Relaxed structures: Fm-3m KI(110) on Cmcm La3TaO7(110)

3 cells of KI(110) on 2 of La3TaO7(110), with [001] along [1-10]; the film is strained by +4.2% and −4.0% in the plane and −0.7% along its normal. The learned potential PET-MAD placed the film on the substrate, for up to three pairs of terminations. DFT then relaxed up to 6 Å on each side of the interface, with the rest of the substrate held and the rest of the film rigid, and the same atoms of each slab alone.

The interface (24 I, 24 K, 36 La, 84 O and 12 Ta atoms), relaxed in r2SCAN+rVV10:
180
Lattice="6.7355 0 0 0 15.4979 0 0 0 50.4" pbc="T T F"
La 0.929 7.46 6.588
La 0.929 15.209 6.588
O 6.369 5.897 6.876
O 6.369 13.646 6.876
O 6.348 1.552 7.078
La 4.2 2.221 7.121
O 6.348 9.302 7.078
La 4.2 9.97 7.121
O 3.185 0.121 7.388
O 3.185 7.87 7.388
O 2.893 4.067 7.457
O 2.893 11.816 7.457
O 1.021 7.399 9.008
O 1.021 15.148 9.008
O 2.501 1.979 9.129
La 5.823 5.717 9.061
O 2.501 9.728 9.129
La 5.823 13.466 9.061
O 4.817 3.411 9.181
O 4.817 11.16 9.181
Ta 2.958 0.047 9.389
Ta 2.781 3.961 9.351
Ta 2.958 7.796 9.389
Ta 2.781 11.709 9.351
La 6.725 1.91 9.469
La 6.725 9.659 9.469
O 0.909 4.203 9.586
O 0.909 11.952 9.586
O 4.858 0.313 9.658
O 3.28 5.848 9.681
O 4.858 8.062 9.658
O 3.28 13.597 9.681
O 2.607 0.252 11.307
O 2.607 8.001 11.307
O 2.892 3.675 11.36
O 2.892 11.423 11.36
O 6.103 5.85 11.459
O 6.103 13.599 11.459
O 6.365 1.937 11.806
O 6.365 9.686 11.806
La 1.692 5.812 12.001
La 1.692 13.561 12.001
La 5.055 0 12.457
La 5.055 3.874 12.457
La 5.055 7.749 12.457
La 5.055 11.623 12.457
La 1.682 1.937 12.913
La 1.682 9.686 12.913
O 3.745 5.812 13.108
O 3.745 13.561 13.108
O 3.96 1.937 13.427
O 3.96 9.686 13.427
O 0.796 4.141 13.642
O 0.796 7.482 13.642
O 0.796 11.89 13.642
O 0.796 15.231 13.642
O 0.15 1.937 15.173
O 5.224 4.141 15.197
O 5.224 7.482 15.197
O 0.15 9.686 15.173
O 5.224 11.89 15.197
O 5.224 15.231 15.197
La 3.366 5.812 15.412
La 3.366 13.561 15.412
Ta 0.423 0 15.578
Ta 0.423 3.874 15.578
Ta 0.423 7.749 15.578
Ta 0.423 11.623 15.578
La 4.216 1.937 15.745
La 4.216 9.686 15.745
O 2.358 0.267 15.959
O 2.358 3.608 15.959
O 0.696 5.812 15.983
O 2.358 8.016 15.959
O 2.358 11.357 15.959
O 0.696 13.561 15.983
O 0.05 0.267 17.515
O 0.05 3.608 17.515
O 0.05 8.016 17.515
O 0.05 11.357 17.515
O 3.622 5.812 17.73
O 3.622 13.561 17.73
O 3.837 1.937 18.049
O 3.837 9.686 18.049
La 5.9 5.812 18.244
La 5.9 13.561 18.244
La 2.527 0 18.7
La 2.527 3.874 18.7
La 2.527 7.749 18.7
La 2.527 11.623 18.7
La 5.89 1.937 19.156
La 5.89 9.686 19.156
O 1.187 5.799 19.395
O 1.182 13.505 19.383
O 1.444 2.044 19.723
O 1.439 9.705 19.71
O 4.926 4.167 19.84
O 4.899 15.229 19.773
O 4.878 7.523 19.859
O 4.98 11.883 19.915
O 2.652 15.238 21.169
O 4.286 1.977 21.329
O 2.65 7.457 21.449
O 2.731 11.924 21.511
O 4.318 9.721 21.568
Ta 4.61 -0.001 21.724
Ta 4.644 3.836 21.745
O 2.725 4.281 21.73
La 0.784 5.861 21.669
La 0.906 13.674 21.672
Ta 4.61 7.747 21.836
Ta 4.618 11.644 21.82
O 6.491 0.402 21.913
La 1.764 1.87 22.121
O 6.571 3.584 22.129
O 6.515 8.09 22.052
La 1.701 9.666 22.067
O 4.981 5.816 22.163
O 6.596 11.414 22.175
O 4.973 13.626 22.239
O 3.79 0.243 23.48
O 4.42 3.663 23.734
O 4.09 7.792 23.742
O 4.444 11.598 23.859
O 1.496 13.385 23.976
O 1.049 5.649 24.112
La 3.276 5.628 24.109
O 1.489 2.444 24.34
O 1.205 9.948 24.333
La 3.598 13.709 24.451
La 6.58 3.68 24.64
La 0.049 11.692 24.607
K 6.521 7.831 24.907
K 3.236 9.542 25.746
K 2.721 1.246 26.067
I 5.927 0.182 26.485
I 4.874 5.362 27.047
I 5.992 10.29 27.444
I 2.495 13.089 27.664
K 5.777 13.239 28.984
I 2.152 2.575 29.243
K 5.533 2.614 29.19
I 2.263 7.852 29.208
K 5.63 7.708 29.439
K 2.249 0.036 31.609
I 5.616 0.036 31.609
K 2.249 5.202 31.609
I 5.616 5.202 31.609
K 2.249 10.368 31.609
I 5.616 10.368 31.609
I 2.249 2.619 34.07
K 5.616 2.619 34.07
I 2.249 7.785 34.07
K 5.616 7.785 34.07
I 2.249 12.951 34.07
K 5.616 12.951 34.07
K 2.249 0.036 36.532
I 5.616 0.036 36.532
K 2.249 5.202 36.532
I 5.616 5.202 36.532
K 2.249 10.368 36.532
I 5.616 10.368 36.532
I 2.249 2.619 38.994
K 5.616 2.619 38.994
I 2.249 7.785 38.994
K 5.616 7.785 38.994
I 2.249 12.951 38.994
K 5.616 12.951 38.994
I 5.619 0.037 41.408
I 5.619 5.203 41.408
I 5.619 10.369 41.408
K 2.25 0.038 41.465
K 2.25 5.204 41.465
K 2.25 10.37 41.465
K 5.617 2.617 43.705
K 5.617 7.783 43.705
K 5.617 12.949 43.705
I 2.249 2.623 43.833
I 2.249 7.789 43.833
I 2.249 12.955 43.833

The strained slab of Fm-3m KI(110) alone (24 I and 24 K atoms), relaxed in r2SCAN+rVV10:
48
Lattice="6.7355 0 0 0 15.4979 0 0 0 30.24" pbc="T T F"
I 5.588 0.072 6.58
I 5.59 5.242 6.584
I 5.58 10.404 6.583
K 2.22 0.068 6.73
K 2.223 5.231 6.735
K 2.209 10.4 6.728
K 5.585 2.657 8.943
K 5.591 12.984 8.95
I 2.214 2.649 9.032
I 2.216 7.817 9.033
K 5.582 7.827 8.956
I 2.221 12.982 9.029
K 2.215 0.069 11.436
I 5.583 0.069 11.436
K 2.215 5.235 11.436
I 5.583 5.235 11.436
K 2.215 10.401 11.436
I 5.583 10.401 11.436
I 2.215 2.652 13.898
K 5.583 2.652 13.898
I 2.215 7.818 13.898
K 5.583 7.818 13.898
I 2.215 12.984 13.898
K 5.583 12.984 13.898
K 2.215 0.069 16.359
I 5.583 0.069 16.359
K 2.215 5.235 16.359
I 5.583 5.235 16.359
K 2.215 10.401 16.359
I 5.583 10.401 16.359
I 2.215 2.652 18.821
K 5.583 2.652 18.821
I 2.215 7.818 18.821
K 5.583 7.818 18.821
I 2.215 12.984 18.821
K 5.583 12.984 18.821
I 5.586 0.069 21.235
I 5.586 5.235 21.235
I 5.586 10.401 21.235
K 2.217 0.07 21.293
K 2.217 5.236 21.293
K 2.217 10.402 21.293
K 5.584 2.65 23.532
K 5.584 7.816 23.532
K 5.584 12.981 23.532
I 2.216 2.655 23.66
I 2.216 7.821 23.66
I 2.216 12.987 23.66

The interface (24 I, 24 K, 36 La, 84 O and 12 Ta atoms), relaxed in r2SCAN+rVV10:
180
Lattice="6.7355 0 0 0 15.4979 0 0 0 53.76" pbc="T T F"
O 2.303 1.428 7.4
O 2.303 9.177 7.4
La 1.176 0.002 8.408
La 1.176 7.751 8.408
La 4.007 2.03 8.66
La 4.007 9.779 8.66
O 6.221 1.352 9.04
O 6.221 9.101 9.04
O 3.35 7.594 9.443
O 3.35 15.343 9.443
O 3.652 4.165 9.551
O 3.652 11.914 9.551
O 2.603 1.977 10.874
O 1.033 7.422 10.904
O 2.603 9.726 10.874
O 1.033 15.171 10.904
O 1.021 4.251 11.068
La 5.808 5.769 11.094
O 1.021 12 11.068
La 5.808 13.518 11.094
Ta 2.973 0.011 11.349
Ta 2.922 3.9 11.299
Ta 2.973 7.76 11.349
Ta 2.922 11.649 11.299
La 6.647 1.972 11.358
La 6.647 9.721 11.358
O 4.886 0.261 11.746
O 3.245 5.852 11.744
O 4.886 8.01 11.746
O 3.245 13.601 11.744
O 4.926 3.628 11.807
O 4.926 11.377 11.807
O 2.577 0.291 13.251
O 2.667 3.633 13.274
O 6.131 5.842 13.3
O 2.577 8.04 13.251
O 2.667 11.382 13.274
O 6.131 13.591 13.3
O 6.365 1.937 13.714
O 6.365 9.686 13.714
La 1.692 5.812 13.908
La 1.692 13.561 13.908
La 5.055 0 14.364
La 5.055 3.874 14.364
La 5.055 7.749 14.364
La 5.055 11.623 14.364
La 1.682 1.937 14.821
La 1.682 9.686 14.821
O 3.745 5.812 15.015
O 3.745 13.561 15.015
O 3.96 1.937 15.335
O 3.96 9.686 15.335
O 0.796 4.141 15.55
O 0.796 7.482 15.55
O 0.796 11.89 15.55
O 0.796 15.231 15.55
O 0.15 1.937 17.081
O 5.224 4.141 17.105
O 5.224 7.482 17.105
O 0.15 9.686 17.081
O 5.224 11.89 17.105
O 5.224 15.231 17.105
La 3.366 5.812 17.32
La 3.366 13.561 17.32
Ta 0.423 0 17.486
Ta 0.423 3.874 17.486
Ta 0.423 7.749 17.486
Ta 0.423 11.623 17.486
La 4.216 1.937 17.652
La 4.216 9.686 17.652
O 2.358 0.267 17.867
O 2.358 3.608 17.867
O 0.696 5.812 17.891
O 2.358 8.016 17.867
O 2.358 11.357 17.867
O 0.696 13.561 17.891
O 0.05 0.267 19.422
O 0.05 3.608 19.422
O 0.05 8.016 19.422
O 0.05 11.357 19.422
O 3.622 5.812 19.638
O 3.622 13.561 19.638
O 3.837 1.937 19.957
O 3.837 9.686 19.957
La 5.9 5.812 20.152
La 5.9 13.561 20.152
La 2.527 0 20.608
La 2.527 3.874 20.608
La 2.527 7.749 20.608
La 2.527 11.623 20.608
La 5.89 1.937 21.064
La 5.89 9.686 21.064
O 1.195 5.798 21.287
O 1.18 13.508 21.293
O 1.45 1.987 21.682
O 1.443 9.684 21.697
O 4.908 15.258 21.685
O 5.006 4.179 21.753
O 4.949 7.493 21.765
O 5.014 11.894 21.773
O 2.636 15.24 23.084
O 4.322 1.975 23.202
O 2.667 4.146 23.312
O 2.646 7.488 23.263
O 4.32 9.699 23.345
O 2.692 11.852 23.266
Ta 4.644 -0.001 23.648
Ta 4.577 3.867 23.634
La 0.827 5.838 23.573
La 0.895 13.573 23.607
Ta 4.627 7.753 23.735
Ta 4.603 11.63 23.696
O 6.531 0.386 23.897
La 1.793 1.821 23.895
La 1.745 9.66 23.922
O 6.521 3.536 24.147
O 4.955 5.809 24.109
O 6.535 8.095 24.066
O 6.544 11.283 24.124
O 4.975 13.61 24.085
O 3.782 0.322 25.335
O 4.178 3.679 25.571
O 4.015 7.894 25.557
O 4.254 11.562 25.606
O 1.07 5.502 25.933
O 1.321 13.104 25.877
La 3.357 5.789 26.297
La 3.485 13.742 26.397
La 6.352 3.877 26.546
La 6.435 11.764 26.666
K 6.33 7.62 26.976
O 5.171 5.366 27.592
O 5.312 13.294 27.621
I 1.875 9.732 28.358
I 1.734 4.326 29.289
I 2.235 14.97 29.329
K 5.633 14.717 29.642
K 5.037 4.62 29.997
K 2.186 12.088 31.488
K 1.94 7.306 31.563
K 2.06 1.861 31.848
I 5.32 7.281 31.819
I 5.432 1.88 31.866
I 5.551 12.187 31.856
I 2.085 4.513 34.187
K 5.453 4.513 34.187
I 2.085 9.679 34.187
K 5.453 9.679 34.187
I 2.085 14.845 34.187
K 5.453 14.845 34.187
K 2.085 1.931 36.648
I 5.453 1.931 36.648
K 2.085 7.096 36.648
I 5.453 7.096 36.648
K 2.085 12.262 36.648
I 5.453 12.262 36.648
I 2.085 4.513 39.11
K 5.453 4.513 39.11
I 2.085 9.679 39.11
K 5.453 9.679 39.11
I 2.085 14.845 39.11
K 5.453 14.845 39.11
K 2.085 1.931 41.572
I 5.453 1.931 41.572
K 2.085 7.096 41.572
I 5.453 7.096 41.572
K 2.085 12.262 41.572
I 5.453 12.262 41.572
I 2.087 4.514 43.986
K 5.454 4.515 44.043
I 2.087 9.68 43.986
K 5.454 9.681 44.043
I 2.087 14.846 43.986
K 5.454 14.847 44.043
K 2.086 1.928 46.283
K 2.086 7.094 46.283
K 2.086 12.26 46.283
I 5.453 1.934 46.411
I 5.453 7.1 46.411
I 5.453 12.266 46.411

The interface (24 I, 24 K, 36 La, 84 O and 12 Ta atoms), relaxed in r2SCAN+rVV10:
180
Lattice="6.7355 0 0 0 15.4979 0 0 0 53.76" pbc="T T F"
O 2.215 6.614 6.887
O 2.215 14.363 6.887
La 3.994 5.746 7.815
La 3.994 13.495 7.815
La 1.134 7.738 8.299
La 1.134 15.487 8.299
O 6.074 6.452 8.526
O 6.074 14.2 8.526
O 3.242 7.333 9.344
O 3.242 15.082 9.344
O 3.622 4.261 9.44
O 3.622 12.01 9.44
O 2.471 1.951 10.84
O 0.943 7.537 10.812
O 2.471 9.7 10.84
O 0.943 15.286 10.812
La 5.865 5.791 10.93
La 5.865 13.54 10.93
O 0.991 4.189 10.987
O 0.991 11.938 10.987
Ta 2.94 0.029 11.238
Ta 2.91 3.84 11.196
Ta 2.94 7.778 11.238
Ta 2.91 11.589 11.196
La 6.596 2.006 11.372
La 6.596 9.755 11.372
O 4.851 0.316 11.573
O 4.851 8.065 11.573
O 4.888 3.607 11.714
O 3.149 5.845 11.664
O 4.888 11.355 11.714
O 3.149 13.594 11.664
O 2.59 0.274 13.157
O 2.652 3.614 13.172
O 6.13 5.863 13.238
O 2.59 8.023 13.157
O 2.652 11.363 13.172
O 6.13 13.612 13.238
O 6.365 1.937 13.616
O 6.365 9.686 13.616
La 1.692 5.812 13.81
La 1.692 13.561 13.81
La 5.055 0 14.266
La 5.055 3.874 14.266
La 5.055 7.749 14.266
La 5.055 11.623 14.266
La 1.682 1.937 14.723
La 1.682 9.686 14.723
O 3.745 5.812 14.917
O 3.745 13.561 14.917
O 3.96 1.937 15.236
O 3.96 9.686 15.236
O 0.796 4.141 15.452
O 0.796 7.482 15.452
O 0.796 11.89 15.452
O 0.796 15.231 15.452
O 0.15 1.937 16.983
O 5.224 4.141 17.007
O 5.224 7.482 17.007
O 0.15 9.686 16.983
O 5.224 11.89 17.007
O 5.224 15.231 17.007
La 3.366 5.812 17.222
La 3.366 13.561 17.222
Ta 0.423 0 17.388
Ta 0.423 3.874 17.388
Ta 0.423 7.749 17.388
Ta 0.423 11.623 17.388
La 4.216 1.937 17.554
La 4.216 9.686 17.554
O 2.358 0.267 17.769
O 2.358 3.608 17.769
O 0.696 5.812 17.793
O 2.358 8.016 17.769
O 2.358 11.357 17.769
O 0.696 13.561 17.793
O 0.05 0.267 19.324
O 0.05 3.608 19.324
O 0.05 8.016 19.324
O 0.05 11.357 19.324
O 3.622 5.812 19.54
O 3.622 13.561 19.54
O 3.837 1.937 19.859
O 3.837 9.686 19.859
La 5.9 5.812 20.054
La 5.9 13.561 20.054
La 2.527 0 20.51
La 2.527 3.874 20.51
La 2.527 7.749 20.51
La 2.527 11.623 20.51
La 5.89 1.937 20.966
La 5.89 9.686 20.966
O 1.162 5.781 21.282
O 1.16 13.545 21.28
O 1.456 1.984 21.526
O 1.455 9.753 21.496
O 4.972 4.145 21.62
O 4.899 7.492 21.569
O 4.913 15.246 21.631
O 4.999 11.904 21.677
O 2.7 7.494 23.031
O 4.433 1.986 23.142
O 4.414 9.717 23.126
O 2.687 15.239 23.084
O 2.741 4.172 23.265
O 2.724 11.925 23.265
Ta 4.65 3.905 23.534
La 1.021 5.897 23.474
Ta 4.685 7.706 23.549
La 0.976 13.619 23.481
Ta 4.63 11.639 23.595
Ta 4.655 15.457 23.608
O 6.592 8.091 23.712
O 6.577 0.307 23.812
La 1.73 1.89 23.834
La 1.765 9.653 23.805
O 5.14 5.829 23.911
O 6.643 3.651 23.997
O 5.035 13.58 24.013
O 6.614 11.417 24.054
O 3.922 0.501 25.342
O 3.952 8.072 25.302
O 4.386 3.553 25.492
O 4.31 11.097 25.494
O 1.423 10.024 26.166
O 1.445 2.49 26.25
La 6.512 3.91 26.437
La 6.429 11.325 26.519
La 3.538 2.007 26.971
La 3.449 9.413 27.014
O 5.298 10.216 28.001
O 5.354 3.003 28.102
I 1.704 6.005 28.759
K 5.041 5.218 29.593
K 5.982 1.117 29.759
I 1.914 11.229 29.75
I 2.56 0.687 30.001
K 5.296 10.972 30.334
K 1.854 8.391 31.943
I 5.222 8.106 32.126
K 2.139 3.283 32.285
K 2.163 13.621 32.269
I 5.541 13.745 32.294
I 5.514 3.313 32.39
I 2.05 0.693 34.672
K 5.417 0.693 34.672
I 2.05 5.859 34.672
K 5.417 5.859 34.672
I 2.05 11.025 34.672
K 5.417 11.025 34.672
K 2.05 3.276 37.133
I 5.417 3.276 37.133
K 2.05 8.442 37.133
I 5.417 8.442 37.133
K 2.05 13.608 37.133
I 5.417 13.608 37.133
I 2.05 0.693 39.595
K 5.417 0.693 39.595
I 2.05 5.859 39.595
K 5.417 5.859 39.595
I 2.05 11.025 39.595
K 5.417 11.025 39.595
K 2.05 3.276 42.056
I 5.417 3.276 42.056
K 2.05 8.442 42.056
I 5.417 8.442 42.056
K 2.05 13.608 42.056
I 5.417 13.608 42.056
I 2.052 0.693 44.471
K 5.419 0.694 44.528
I 2.052 5.859 44.471
K 5.419 5.86 44.528
I 2.052 11.025 44.471
K 5.419 11.026 44.528
K 2.05 3.273 46.768
K 2.05 8.44 46.768
K 2.05 13.605 46.768
I 5.418 3.279 46.896
I 5.418 8.445 46.896
I 5.418 13.611 46.896
